Relaxed crystal structures

Sr2Co(BO3)2 (C2/m), relaxed in r2SCAN+U:
{"group": "C2/m", "cell": {"a": 9.06, "b": 5.142, "c": 6.119, "beta": 118.11}, "sites": [["Sr", "4i", 0.2077, 0, 0.6862], ["Co", "2a", 0, 0, 0], ["B", "4i", 0.4407, 0, 0.2377], ["O", "4i", 0.2721, 0, 0.1598], ["O", "8j", 0.0285, 0.269, 0.2752]]}

Sr2CoO2(BO3) (P1), relaxed in r2SCAN+U:
{"group": "P1", "cell": {"a": 5.463, "b": 5.484, "c": 8.138, "alpha": 107.87, "beta": 109.29, "gamma": 91.25}, "sites": [["Sr", "1a", 0, 0, 0], ["Sr", "1a", 0.2394, 0.2622, 0.4825], ["Sr", "1a", 0.4957, 0.4826, 0.991], ["Sr", "1a", 0.7393, 0.7439, 0.4744], ["Co", "1a", 0.3636, 0.8724, 0.7379], ["Co", "1a", 0.8631, 0.3706, 0.7359], ["B", "1a", 0.1213, 0.6013, 0.2006], ["B", "1a", 0.655, 0.1428, 0.2702], ["O", "1a", 0.0677, 0.8076, 0.322], ["O", "1a", 0.1081, 0.6148, 0.7193], ["O", "1a", 0.1351, 0.1129, 0.7544], ["O", "1a", 0.3162, 0.4566, 0.2498], ["O", "1a", 0.477, 0.9353, 0.1469], ["O", "1a", 0.5922, 0.6358, 0.724], ["O", "1a", 0.6132, 0.1222, 0.7487], ["O", "1a", 0.7032, 0.2, 0.4603], ["O", "1a", 0.8043, 0.292, 0.2225], ["O", "1a", 0.9782, 0.5441, 0.0108]]}

Sr2GaO2(BO3) (C2), relaxed in r2SCAN+U:
{"group": "I2", "cell": {"a": 5.573, "b": 5.536, "c": 13.884, "beta": 91.41}, "sites": [["Ga", "2a", 0, 0, 0], ["Ga", "2b", 0.5, 0.4987, 0], ["Sr", "4c", 0.4994, 0.007, 0.1282], ["Sr", "4c", 0.0151, 0.5086, 0.1252], ["B", "4c", 0.0162, 0.0387, 0.2403], ["O", "4c", 0.2537, 0.2533, 0.0093], ["O", "4c", 0.2587, 0.7457, 0.0086], ["O", "4c", 0.9463, 0.9709, 0.1463], ["O", "4c", 0.897, 0.9524, 0.3193], ["O", "4c", 0.1882, 0.2129, 0.2513]]}

Co3O2(BO3) (P2/m), relaxed in r2SCAN+U:
{"group": "P2/m", "cell": {"a": 10.51, "b": 2.999, "c": 5.406, "beta": 94.64}, "sites": [["Co", "1a", 0, 0, 0], ["Co", "1f", 0, 0.5, 0.5], ["Co", "1d", 0.5, 0, 0], ["Co", "1g", 0.5, 0, 0.5], ["Co", "2n", 0.2771, 0.5, 0.2114], ["B", "2m", 0.2445, 0, 0.7067], ["O", "2n", 0.0902, 0.5, 0.1783], ["O", "2m", 0.1133, 0, 0.6973], ["O", "2m", 0.3046, 0, 0.4907], ["O", "2m", 0.314, 0, 0.936], ["O", "2n", 0.4733, 0.5, 0.2235]]}

Co3O2(BO3) (P2/m), relaxed in PBE+U:
{"group": "P2/m", "cell": {"a": 10.471, "b": 3.005, "c": 5.424, "beta": 93.18}, "sites": [["Co", "1a", 0, 0, 0], ["Co", "1f", 0, 0.5, 0.5], ["Co", "1d", 0.5, 0, 0], ["Co", "1g", 0.5, 0, 0.5], ["Co", "2n", 0.2713, 0.5, 0.2182], ["B", "2m", 0.2422, 0, 0.7188], ["O", "2n", 0.0856, 0.5, 0.1703], ["O", "2m", 0.1094, 0, 0.7157], ["O", "2m", 0.3008, 0, 0.4975], ["O", "2m", 0.3129, 0, 0.9428], ["O", "2n", 0.47, 0.5, 0.2241]]}
